Relaxed structures from a DFT study of the gas-phase ligand exchange Ru(C2H5)Cp(CO)2 + AlCl3 → RuCpCl(CO)2 + Al(C2H5)Cl2

They can include metastable forms and fragments. Learned potentials proposed many of the starting structures.

A free molecule (7 C, 1 Cl, 5 H, 2 O and 1 Ru atoms, singlet), relaxed in ωB97X-D3(BJ):
16
pbc="F F F"
Ru -0.107 -0.252 -0.667
C 0.519 1.333 0.724
H 0.999 2.256 0.402
C 1.186 0.125 1.072
H 2.263 -0.035 1.062
C 0.189 -0.839 1.465
H 0.369 -1.859 1.801
C -1.08 -0.205 1.358
H -2.042 -0.691 1.512
C -0.897 1.128 0.898
H -1.684 1.862 0.729
C 1.04 -1.469 -1.542
O 1.752 -2.212 -2.033
C -0.237 0.836 -2.205
O -0.32 1.527 -3.108
Cl -1.951 -1.504 -1.467

The products' complex (1 Al, 9 C, 3 Cl, 10 H, 2 O and 1 Ru atoms, singlet), relaxed in ωB97X-D3(BJ):
26
pbc="F F F"
Ru -0.925 -1.422 0.963
C 1.595 1.218 -3.102
H 2.056 0.264 -3.417
H 0.732 1.374 -3.774
C 2.601 2.37 -3.255
H 2.152 3.336 -2.967
H 2.968 2.477 -4.29
H 3.483 2.222 -2.61
C -0.629 0.436 2.141
H 0.199 1.125 1.983
C -0.652 -0.695 3.013
H 0.171 -1.031 3.643
C -1.924 -1.336 2.892
H -2.256 -2.211 3.45
C -2.718 -0.558 1.97
H -3.746 -0.763 1.674
C -1.916 0.513 1.512
H -2.187 1.248 0.754
C -1.795 -2.986 0.322
O -2.363 -3.919 0
C 0.766 -2.303 0.967
O 1.758 -2.853 1.038
Al 0.957 1.041 -1.277
Cl -0.56 -0.679 -1.308
Cl -0.176 2.699 -0.51
Cl 2.406 0.433 0.188

The reactants' complex (1 Al, 9 C, 3 Cl, 10 H, 2 O and 1 Ru atoms, singlet), relaxed in ωB97X-D3(BJ):
26
pbc="F F F"
Ru -0.523 0.088 0.317
C 1.502 -0.2 0.93
H 2.09 0.715 0.769
H 1.46 -0.359 2.019
C 2.19 -1.372 0.238
H 1.634 -2.316 0.352
H 2.31 -1.194 -0.843
H 3.201 -1.535 0.653
C -2.649 -0.248 1.02
H -3.369 0.561 1.137
C -2.441 -1.014 -0.152
H -2.967 -0.894 -1.098
C -1.4 -1.972 0.12
H -1.023 -2.725 -0.571
C -1.002 -1.805 1.476
H -0.226 -2.375 1.986
C -1.742 -0.728 2.033
H -1.669 -0.362 3.056
C 0.113 0.507 -1.305
O 0.55 0.81 -2.361
C -0.312 1.875 0.898
O -0.208 2.944 1.275
Al 1.054 2.627 -2.936
Cl 1.747 2.323 -4.883
Cl 2.474 3.052 -1.441
Cl -0.796 3.597 -2.69
